Relaxed surfaces of MgHf3B8 (P6/mmm)

Miller indices refer to the conventional cell with roughly a = 3.1 Å, c = 14.0 Å. A slab's termination, or an adsorbate's site, needn't be the most stable one. Unless it was free, the lattice is the bulk crystal's, which may come from another functional.

A (0001) slab (16 B, 6 Hf and 2 Mg atoms), relaxed in r2SCAN:
24
Lattice="3.1215 0 0 0 5.4066 0 0 0 29.0271" pbc="T T F"
Mg 0 0 7.746
B 1.561 0.925 9.315
B 0 1.817 9.322
B 0 3.589 9.322
B 1.561 4.482 9.315
Hf 0 0 11.019
Hf 1.561 2.703 11.01
B 1.561 0.903 12.77
B 0 1.804 12.772
B 0 3.603 12.772
B 1.561 4.503 12.77
Hf 0 0 14.509
Hf 1.561 2.703 14.518
B 1.561 0.9 16.255
B 0 1.8 16.257
B 0 3.607 16.257
B 1.561 4.507 16.255
Hf 0 0 18.017
Hf 1.561 2.703 18.008
B 1.561 0.886 19.705
B 0 1.778 19.712
B 0 3.628 19.712
B 1.561 4.52 19.705
Mg 1.561 2.703 21.281

A (0001) slab (8 B, 3 Hf and 1 Mg atoms), relaxed in r2SCAN with the first 6 atoms held:
12
Lattice="3.1215 0 0 -1.5608 2.7033 0 0 0 27.2332" pbc="T T F"
Hf 0 0 11.03
B 1.561 0.901 12.771
B 0 1.802 12.771
Hf 0 0 14.514
B 1.561 0.901 16.256
B 0 1.802 16.256
Mg 0 0 7.533
B 1.561 0.901 9.299
B 0 1.802 9.299
Hf 0 0 18.041
B 1.561 0.901 19.661
B 0 1.802 19.661
